Relaxed structures from a DFT study of the etch step (*Ge)2(*SiH)Ge(OH) + H2O(g) → (*Ge)2Ge(OH)2 + *SiH2 (H2O breaking the Ge-Si dimer bond) on Si0.5Ge0.5(100)-(2×1), with one H on each dimer atom

They can include metastable forms and reference structures, such as a clean host or a free molecule. Learned potentials proposed many of the starting structures, and made any amorphous part.

A slab (Ge28H24OSi28), relaxed in r2SCAN+rVV10 with the first 32 atoms held:
81
Lattice="11.0667 0 0 0 11.0667 0 0 0 27.5" pbc="T T F"
H 3.598 0.842 6.015
H 9.121 0.841 6.005
H 4.704 1.916 6.021
H 10.257 1.954 6.036
H 0.807 3.582 6.037
H 6.372 3.599 6.017
H 1.93 4.685 6.029
H 7.483 4.721 6.046
H 9.133 6.326 6.044
H 3.584 6.371 6
H 4.724 7.489 6.036
H 10.237 7.505 6.044
H 0.831 9.102 6.049
H 6.342 9.119 6.042
H 1.928 10.234 6.017
H 7.467 10.225 6.018
Ge 2.767 0 6.959
Ge 8.3 0 6.959
Si 0 2.767 6.959
Ge 5.533 2.767 6.959
Ge 2.767 5.533 6.959
Si 8.3 5.533 6.959
Si 0 8.3 6.959
Si 5.533 8.3 6.959
Si 1.383 1.383 8.343
Ge 6.917 1.383 8.343
Si 4.15 4.15 8.343
Ge 9.683 4.15 8.343
Si 1.383 6.917 8.343
Si 6.917 6.917 8.343
Ge 4.15 9.683 8.343
Ge 9.683 9.683 8.343
Si 2.727 2.806 9.674
Si 0.049 5.512 9.702
Ge 5.533 5.534 9.723
Ge 2.754 8.278 9.741
Si 8.258 8.301 9.687
Si 5.55 11.048 9.714
Ge 11.064 0.047 9.76
Ge 8.332 2.741 9.787
Ge 4.121 1.386 10.988
Ge 9.663 6.898 10.987
Si 1.369 4.128 11.131
Si 6.934 4.164 11.062
Si 1.395 9.702 11.054
Si 9.714 1.399 11.23
Ge 4.162 6.92 11.223
Ge 6.905 9.665 11.165
Ge 5.539 2.777 12.372
Si 8.278 5.543 12.364
Ge 11.052 8.324 12.359
Si 2.768 11.057 12.354
Si 0.04 2.766 12.575
Ge 2.724 5.493 12.613
Si 5.536 8.31 12.64
Ge 8.339 11.055 12.631
Si 1.459 1.289 13.818
Si 6.986 6.845 13.846
Si 4.077 9.777 13.838
Ge 6.827 1.421 13.94
Ge 4.218 4.079 13.947
Ge 9.645 4.238 13.854
Ge 1.282 6.987 13.925
Si 9.778 9.605 13.908
Si 4.986 0.454 15.117
Ge 3.255 2.179 15.147
Ge 7.752 3.346 15.145
Si 6.039 5.101 15.117
Si 10.524 6.054 15.139
Ge 8.798 7.783 15.124
Ge 2.262 8.875 15.122
Si 0.507 10.592 15.064
H 5.335 0.037 16.505
H 5.715 5.494 16.519
H 10.87 5.66 16.535
H 0.159 11.008 16.457
H 2.824 2.522 16.581
H 8.374 8.16 16.551
H 2.657 8.539 16.568
O 8.123 3.061 16.883
H 8.803 2.39 16.997

A slab (Ge28H26O2Si28), relaxed in r2SCAN+rVV10 with the first 32 atoms held:
84
Lattice="11.0667 0 0 0 11.0667 0 0 0 27.5" pbc="T T F"
H 3.598 0.842 6.015
H 9.121 0.841 6.005
H 4.704 1.916 6.021
H 10.257 1.954 6.036
H 0.807 3.582 6.037
H 6.372 3.599 6.017
H 1.93 4.685 6.029
H 7.483 4.721 6.046
H 9.133 6.326 6.044
H 3.584 6.371 6
H 4.724 7.489 6.036
H 10.237 7.505 6.044
H 0.831 9.102 6.049
H 6.342 9.119 6.042
H 1.928 10.234 6.017
H 7.467 10.225 6.018
Ge 2.767 0 6.959
Ge 8.3 0 6.959
Si 0 2.767 6.959
Ge 5.533 2.767 6.959
Ge 2.767 5.533 6.959
Si 8.3 5.533 6.959
Si 0 8.3 6.959
Si 5.533 8.3 6.959
Si 1.383 1.383 8.343
Ge 6.917 1.383 8.343
Si 4.15 4.15 8.343
Ge 9.683 4.15 8.343
Si 1.383 6.917 8.343
Si 6.917 6.917 8.343
Ge 4.15 9.683 8.343
Ge 9.683 9.683 8.343
Si 2.727 2.806 9.672
Si 0.049 5.514 9.704
Ge 5.532 5.535 9.721
Ge 2.751 8.279 9.743
Si 8.26 8.301 9.687
Si 5.552 11.047 9.715
Ge 11.065 0.045 9.76
Ge 8.332 2.74 9.787
Ge 4.119 1.384 10.983
Ge 9.668 6.905 10.991
Si 1.371 4.127 11.129
Si 6.932 4.163 11.058
Si 1.39 9.699 11.06
Si 9.712 1.393 11.23
Ge 4.162 6.922 11.222
Ge 6.913 9.667 11.167
Ge 5.536 2.775 12.365
Si 8.275 5.546 12.356
Ge 11.036 8.341 12.378
Si 2.768 11.056 12.351
Si 0.046 2.757 12.568
Ge 2.724 5.495 12.612
Si 5.541 8.311 12.637
Ge 8.347 11.048 12.643
Si 1.457 1.28 13.819
Ge 9.655 4.241 13.832
Si 6.989 6.846 13.845
Si 4.079 9.774 13.832
Ge 6.821 1.409 13.926
Ge 4.219 4.079 13.942
Ge 1.286 6.993 13.921
Si 9.776 9.62 13.952
Si 4.978 0.46 15.108
Ge 3.248 2.183 15.141
Ge 7.764 3.326 15.091
Si 6.047 5.095 15.109
Si 10.523 6.055 15.127
Ge 8.796 7.782 15.132
Ge 2.268 8.878 15.121
Si 0.517 10.596 15.093
H 5.318 0.043 16.502
O 8.425 0.019 16.453
H 5.737 5.476 16.519
H 10.859 5.638 16.523
H 0.222 11.017 16.49
H 2.82 2.523 16.578
H 8.366 8.111 16.569
H 2.681 8.528 16.56
H 8.422 0.963 16.704
O 8.219 2.775 16.772
H 7.646 10.718 16.879
H 8.835 3.379 17.199

A slab (Ge28H26O2Si28), relaxed in r2SCAN+rVV10 with the first 32 atoms held:
84
Lattice="11.0667 0 0 0 11.0667 0 0 0 27.5" pbc="T T F"
H 3.598 0.842 6.015
H 9.121 0.841 6.005
H 4.704 1.916 6.021
H 10.257 1.954 6.036
H 0.807 3.582 6.037
H 6.372 3.599 6.017
H 1.93 4.685 6.029
H 7.483 4.721 6.046
H 9.133 6.326 6.044
H 3.584 6.371 6
H 4.724 7.489 6.036
H 10.237 7.505 6.044
H 0.831 9.102 6.049
H 6.342 9.119 6.042
H 1.928 10.234 6.017
H 7.467 10.225 6.018
Ge 2.767 0 6.959
Ge 8.3 0 6.959
Si 0 2.767 6.959
Ge 5.533 2.767 6.959
Ge 2.767 5.533 6.959
Si 8.3 5.533 6.959
Si 0 8.3 6.959
Si 5.533 8.3 6.959
Si 1.383 1.383 8.343
Ge 6.917 1.383 8.343
Si 4.15 4.15 8.343
Ge 9.683 4.15 8.343
Si 1.383 6.917 8.343
Si 6.917 6.917 8.343
Ge 4.15 9.683 8.343
Ge 9.683 9.683 8.343
Si 2.729 2.806 9.674
Si 0.052 5.512 9.701
Ge 5.533 5.532 9.724
Ge 2.754 8.277 9.742
Si 8.258 8.303 9.686
Si 5.549 11.049 9.714
Ge 11.062 0.046 9.76
Ge 8.33 2.741 9.788
Ge 4.122 1.387 10.99
Ge 9.665 6.899 10.982
Si 1.373 4.128 11.13
Si 6.931 4.161 11.067
Si 1.396 9.703 11.052
Si 9.711 1.399 11.229
Ge 4.162 6.918 11.224
Ge 6.905 9.667 11.164
Ge 5.534 2.777 12.384
Si 8.279 5.546 12.357
Ge 11.053 8.325 12.357
Si 2.768 11.057 12.352
Si 0.045 2.761 12.569
Ge 2.73 5.488 12.619
Si 5.535 8.313 12.637
Ge 8.335 11.057 12.634
Si 1.465 1.293 13.817
Ge 9.66 4.247 13.839
Si 6.985 6.847 13.838
Si 4.083 9.784 13.834
Ge 1.286 6.99 13.923
Si 9.779 9.606 13.905
Ge 6.817 1.413 13.953
Ge 4.212 4.071 13.97
Si 4.979 0.447 15.144
Ge 7.765 3.355 15.109
Si 6.045 5.103 15.115
Si 10.527 6.06 15.135
Ge 8.795 7.785 15.118
Ge 2.266 8.88 15.115
Si 0.509 10.594 15.057
Ge 3.251 2.169 15.172
H 5.755 5.525 16.516
H 10.868 5.659 16.531
H 8.372 8.159 16.547
H 0.16 11.008 16.451
H 5.332 11.049 16.511
H 2.769 2.509 16.588
H 2.658 8.543 16.563
O 8.171 3.069 16.867
H 8.878 2.423 16.969
O 5.513 2.675 17.475
H 6.481 2.779 17.511
H 5.163 3.387 18.016

A slab (Ge28H26O2Si28), relaxed in r2SCAN+rVV10 with the first 32 atoms held:
84
Lattice="11.0667 0 0 0 11.0667 0 0 0 27.5" pbc="T T F"
H 3.598 0.842 6.015
H 9.121 0.841 6.005
H 4.704 1.916 6.021
H 10.257 1.954 6.036
H 0.807 3.582 6.037
H 6.372 3.599 6.017
H 1.93 4.685 6.029
H 7.483 4.721 6.046
H 9.133 6.326 6.044
H 3.584 6.371 6
H 4.724 7.489 6.036
H 10.237 7.505 6.044
H 0.831 9.102 6.049
H 6.342 9.119 6.042
H 1.928 10.234 6.017
H 7.467 10.225 6.018
Ge 2.767 0 6.959
Ge 8.3 0 6.959
Si 0 2.767 6.959
Ge 5.533 2.767 6.959
Ge 2.767 5.533 6.959
Si 8.3 5.533 6.959
Si 0 8.3 6.959
Si 5.533 8.3 6.959
Si 1.383 1.383 8.343
Ge 6.917 1.383 8.343
Si 4.15 4.15 8.343
Ge 9.683 4.15 8.343
Si 1.383 6.917 8.343
Si 6.917 6.917 8.343
Ge 4.15 9.683 8.343
Ge 9.683 9.683 8.343
Si 2.727 2.806 9.674
Si 0.049 5.512 9.702
Ge 5.534 5.533 9.722
Ge 2.754 8.278 9.741
Si 8.258 8.301 9.688
Si 5.549 11.048 9.714
Ge 11.063 0.047 9.76
Ge 8.332 2.741 9.787
Ge 4.12 1.386 10.987
Ge 9.662 6.896 10.989
Si 1.367 4.126 11.13
Si 6.934 4.163 11.063
Si 1.396 9.704 11.053
Si 9.715 1.4 11.231
Ge 4.163 6.92 11.221
Ge 6.906 9.666 11.165
Ge 5.538 2.775 12.37
Si 8.28 5.538 12.367
Ge 11.05 8.328 12.357
Si 2.767 11.059 12.355
Si 0.04 2.766 12.579
Ge 2.726 5.491 12.608
Si 5.535 8.312 12.64
Ge 8.338 11.057 12.632
Si 1.458 1.288 13.822
Si 6.982 6.842 13.844
Si 4.078 9.779 13.838
Ge 6.823 1.42 13.936
Ge 4.215 4.076 13.944
Ge 9.635 4.225 13.861
Ge 1.291 6.994 13.916
Si 9.785 9.615 13.909
Si 4.988 0.454 15.119
Ge 3.255 2.178 15.149
Si 6.047 5.087 15.106
Si 10.531 6.053 15.115
Ge 8.802 7.784 15.108
Ge 2.263 8.88 15.121
Si 0.509 10.596 15.076
Ge 7.758 3.307 15.162
H 5.338 0.035 16.506
H 5.696 5.498 16.502
H 10.882 5.679 16.521
H 8.388 8.149 16.548
H 0.163 11.003 16.469
H 2.825 2.525 16.582
H 2.663 8.531 16.564
O 8.172 2.804 16.82
H 8.286 3.601 17.367
H 9.047 5.948 17.789
H 7.525 5.886 17.912
O 8.323 5.363 18.034

A slab (Ge28H26O2Si28), relaxed in r2SCAN+rVV10 with the first 32 atoms held:
84
Lattice="11.0667 0 0 0 11.0667 0 0 0 27.5" pbc="T T F"
H 3.598 0.842 6.015
H 9.121 0.841 6.005
H 4.704 1.916 6.021
H 10.257 1.954 6.036
H 0.807 3.582 6.037
H 6.372 3.599 6.017
H 1.93 4.685 6.029
H 7.483 4.721 6.046
H 9.133 6.326 6.044
H 3.584 6.371 6
H 4.724 7.489 6.036
H 10.237 7.505 6.044
H 0.831 9.102 6.049
H 6.342 9.119 6.042
H 1.928 10.234 6.017
H 7.467 10.225 6.018
Ge 2.767 0 6.959
Ge 8.3 0 6.959
Si 0 2.767 6.959
Ge 5.533 2.767 6.959
Ge 2.767 5.533 6.959
Si 8.3 5.533 6.959
Si 0 8.3 6.959
Si 5.533 8.3 6.959
Si 1.383 1.383 8.343
Ge 6.917 1.383 8.343
Si 4.15 4.15 8.343
Ge 9.683 4.15 8.343
Si 1.383 6.917 8.343
Si 6.917 6.917 8.343
Ge 4.15 9.683 8.343
Ge 9.683 9.683 8.343
Si 2.728 2.806 9.675
Si 0.049 5.513 9.703
Ge 5.534 5.533 9.722
Ge 2.754 8.278 9.741
Si 8.259 8.301 9.687
Si 5.55 11.048 9.714
Ge 11.063 0.047 9.76
Ge 8.332 2.741 9.787
Ge 4.123 1.387 10.989
Ge 9.663 6.899 10.988
Si 1.368 4.127 11.131
Si 6.936 4.164 11.062
Si 1.393 9.702 11.053
Si 9.713 1.398 11.23
Ge 4.162 6.919 11.221
Ge 6.907 9.666 11.165
Ge 5.545 2.775 12.374
Si 8.28 5.543 12.364
Ge 11.051 8.326 12.362
Si 2.766 11.058 12.352
Si 0.038 2.766 12.575
Ge 2.723 5.494 12.612
Si 5.538 8.308 12.636
Ge 8.339 11.054 12.635
Si 1.451 1.283 13.818
Si 6.987 6.846 13.845
Si 4.073 9.768 13.83
Ge 6.841 1.432 13.945
Ge 4.225 4.084 13.944
Ge 9.648 4.241 13.853
Ge 1.28 6.986 13.926
Si 9.779 9.607 13.914
Si 4.987 0.453 15.088
Ge 3.254 2.179 15.129
Si 6.055 5.092 15.111
Si 10.526 6.052 15.143
Ge 8.799 7.782 15.125
Ge 2.26 8.875 15.12
Si 0.506 10.592 15.076
Ge 7.792 3.342 15.159
H 5.313 0.033 16.49
H 5.717 5.503 16.509
H 10.874 5.659 16.537
H 0.17 11.007 16.469
H 2.836 2.511 16.575
H 8.371 8.153 16.553
H 2.668 8.537 16.564
O 8.369 3.01 16.815
H 7.591 2.85 17.373
H 5.348 1.731 17.654
O 5.759 2.573 17.877
H 5.036 3.204 17.922

A slab (Ge28H26O2Si28), relaxed in r2SCAN+rVV10 with the first 32 atoms held:
84
Lattice="11.0667 0 0 0 11.0667 0 0 0 27.5" pbc="T T F"
H 3.598 0.842 6.015
H 9.121 0.841 6.005
H 4.704 1.916 6.021
H 10.257 1.954 6.036
H 0.807 3.582 6.037
H 6.372 3.599 6.017
H 1.93 4.685 6.029
H 7.483 4.721 6.046
H 9.133 6.326 6.044
H 3.584 6.371 6
H 4.724 7.489 6.036
H 10.237 7.505 6.044
H 0.831 9.102 6.049
H 6.342 9.119 6.042
H 1.928 10.234 6.017
H 7.467 10.225 6.018
Ge 2.767 0 6.959
Ge 8.3 0 6.959
Si 0 2.767 6.959
Ge 5.533 2.767 6.959
Ge 2.767 5.533 6.959
Si 8.3 5.533 6.959
Si 0 8.3 6.959
Si 5.533 8.3 6.959
Si 1.383 1.383 8.343
Ge 6.917 1.383 8.343
Si 4.15 4.15 8.343
Ge 9.683 4.15 8.343
Si 1.383 6.917 8.343
Si 6.917 6.917 8.343
Ge 4.15 9.683 8.343
Ge 9.683 9.683 8.343
Si 2.741 2.8 9.669
Si 0.031 5.519 9.705
Ge 5.529 5.538 9.724
Ge 2.753 8.279 9.742
Si 8.266 8.286 9.684
Si 5.544 11.065 9.714
Ge 11.065 0.045 9.761
Ge 8.336 2.737 9.789
Ge 4.139 1.41 11.023
Ge 9.64 6.882 11.029
Si 1.367 4.121 11.088
Si 6.937 4.166 11.055
Si 1.394 9.701 11.058
Ge 6.913 9.668 11.122
Si 9.716 1.395 11.235
Ge 4.159 6.922 11.227
Ge 5.567 2.823 12.419
Si 8.236 5.513 12.418
Ge 11.046 8.324 12.369
Si 2.773 11.062 12.358
Si 0.072 2.766 12.549
Ge 2.698 5.47 12.578
Si 5.56 8.338 12.603
Ge 8.341 11.017 12.611
Si 1.457 1.279 13.826
Ge 9.701 4.243 13.834
Si 4.087 9.768 13.82
Ge 6.814 1.368 13.911
Si 6.958 6.881 13.86
Ge 1.289 6.975 13.91
Si 9.785 9.604 13.929
Ge 4.188 4.106 13.952
Si 4.971 0.446 15.117
Ge 3.249 2.185 15.145
Si 10.534 6.061 15.147
Ge 8.796 7.784 15.137
Ge 2.27 8.866 15.088
Si 0.522 10.579 15.081
Ge 8.393 2.704 15.181
Si 5.394 5.746 15.209
H 4.372 6.772 15.571
O 9.475 1.416 15.838
H 5.336 0.04 16.507
H 5.959 5.219 16.473
H 10.883 5.651 16.538
H 2.676 8.523 16.531
H 0.311 10.888 16.521
H 9.983 1.752 16.585
H 2.826 2.516 16.586
O 7.867 3.606 16.636
H 8.385 8.152 16.57
H 7.244 3.101 17.169

A slab (Ge28H26O2Si28), relaxed in r2SCAN+rVV10 with the first 32 atoms held:
84
Lattice="11.0667 0 0 0 11.0667 0 0 0 27.5" pbc="T T F"
H 3.598 0.842 6.015
H 9.121 0.841 6.005
H 4.704 1.916 6.021
H 10.257 1.954 6.036
H 0.807 3.582 6.037
H 6.372 3.599 6.017
H 1.93 4.685 6.029
H 7.483 4.721 6.046
H 9.133 6.326 6.044
H 3.584 6.371 6
H 4.724 7.489 6.036
H 10.237 7.505 6.044
H 0.831 9.102 6.049
H 6.342 9.119 6.042
H 1.928 10.234 6.017
H 7.467 10.225 6.018
Ge 2.767 0 6.959
Ge 8.3 0 6.959
Si 0 2.767 6.959
Ge 5.533 2.767 6.959
Ge 2.767 5.533 6.959
Si 8.3 5.533 6.959
Si 0 8.3 6.959
Si 5.533 8.3 6.959
Si 1.383 1.383 8.343
Ge 6.917 1.383 8.343
Si 4.15 4.15 8.343
Ge 9.683 4.15 8.343
Si 1.383 6.917 8.343
Si 6.917 6.917 8.343
Ge 4.15 9.683 8.343
Ge 9.683 9.683 8.343
Si 5.541 0.002 9.714
Si 2.744 2.801 9.67
Si 0.028 5.521 9.704
Ge 5.529 5.537 9.728
Ge 2.758 8.274 9.744
Si 8.263 8.286 9.684
Ge 11.066 0.044 9.757
Ge 8.333 2.74 9.789
Ge 4.147 1.42 11.032
Ge 9.629 6.876 11.033
Si 1.374 4.131 11.083
Si 6.935 4.165 11.065
Si 1.398 9.701 11.05
Ge 6.899 9.661 11.114
Si 9.717 1.394 11.226
Ge 4.161 6.918 11.237
Si 2.775 11.063 12.349
Ge 5.58 2.823 12.447
Si 8.23 5.509 12.436
Ge 11.053 8.316 12.355
Si 0.078 2.769 12.527
Ge 2.707 5.461 12.591
Si 5.561 8.335 12.613
Ge 8.332 11.013 12.585
Si 1.467 1.296 13.806
Ge 9.72 4.227 13.824
Si 4.08 9.776 13.823
Ge 6.842 1.35 13.926
Si 6.95 6.877 13.888
Ge 1.283 6.976 13.912
Si 9.772 9.594 13.894
Ge 4.197 4.104 13.988
Si 0.508 10.589 15.03
Si 4.979 0.442 15.121
Si 10.533 6.052 15.144
Ge 8.802 7.781 15.136
Ge 2.259 8.873 15.098
Ge 3.251 2.176 15.157
Ge 8.307 2.815 15.208
Si 5.283 5.856 15.208
H 4.211 6.901 15.153
O 7.329 4.017 16.109
H 9.645 1.24 16.339
H 0.16 11 16.428
H 5.328 0.02 16.509
H 10.879 5.646 16.536
O 9.131 2.019 16.58
H 2.809 2.489 16.595
H 8.412 8.173 16.568
H 2.636 8.56 16.554
H 5.531 5.659 16.653
H 7.16 3.719 17.009

A slab (Ge28H26O2Si28), relaxed in r2SCAN+rVV10 with the first 32 atoms held:
84
Lattice="11.0667 0 0 0 11.0667 0 0 0 27.5" pbc="T T F"
H 3.598 0.842 6.015
H 9.121 0.841 6.006
H 4.704 1.916 6.021
H 10.257 1.954 6.036
H 0.807 3.582 6.037
H 6.372 3.599 6.017
H 1.93 4.685 6.029
H 7.483 4.721 6.046
H 9.133 6.326 6.044
H 3.584 6.371 6
H 4.724 7.488 6.036
H 10.237 7.505 6.044
H 0.831 9.102 6.049
H 6.342 9.119 6.042
H 1.928 10.234 6.017
H 7.467 10.225 6.018
Ge 2.767 0 6.959
Ge 8.3 0 6.959
Si 0 2.767 6.959
Ge 5.533 2.767 6.959
Ge 2.767 5.533 6.959
Si 8.3 5.533 6.959
Si 0 8.3 6.959
Si 5.533 8.3 6.959
Si 1.383 1.383 8.343
Ge 6.917 1.383 8.343
Si 4.15 4.15 8.343
Ge 9.683 4.15 8.343
Si 1.383 6.917 8.343
Si 6.917 6.917 8.343
Ge 4.15 9.683 8.343
Ge 9.683 9.683 8.343
Si 2.74 2.799 9.671
Si 0.033 5.517 9.705
Ge 5.529 5.538 9.722
Ge 2.751 8.281 9.742
Si 8.266 8.287 9.684
Si 5.544 11.064 9.714
Ge 11.064 0.046 9.762
Ge 8.337 2.736 9.789
Ge 4.138 1.408 11.024
Ge 9.644 6.883 11.026
Si 1.364 4.117 11.093
Si 6.936 4.165 11.053
Si 1.395 9.704 11.059
Ge 6.915 9.671 11.122
Si 9.716 1.396 11.237
Ge 4.158 6.922 11.224
Ge 5.573 2.816 12.417
Si 8.239 5.513 12.409
Ge 11.049 8.325 12.368
Si 2.77 11.065 12.362
Si 0.066 2.764 12.56
Ge 2.696 5.473 12.576
Si 5.553 8.344 12.597
Ge 8.341 11.022 12.614
Si 1.456 1.279 13.837
Ge 9.685 4.243 13.842
Si 6.967 6.894 13.839
Si 4.086 9.771 13.821
Ge 6.817 1.372 13.924
Ge 4.18 4.092 13.941
Ge 1.289 6.975 13.91
Si 9.792 9.609 13.927
Si 4.976 0.442 15.123
Si 10.533 6.061 15.143
Ge 8.8 7.789 15.129
Ge 2.273 8.862 15.088
Si 0.525 10.578 15.091
Ge 3.252 2.179 15.156
Ge 8.411 2.68 15.222
Si 5.438 5.707 15.176
H 4.47 6.698 15.729
O 9.634 1.479 15.764
H 6.088 5.108 16.378
H 5.338 0.028 16.509
H 10.875 5.657 16.538
H 2.686 8.509 16.527
H 0.315 10.859 16.537
H 2.833 2.524 16.593
H 8.376 8.152 16.56
H 9.68 1.495 16.728
O 7.935 3.249 16.845
H 7.244 3.921 16.831
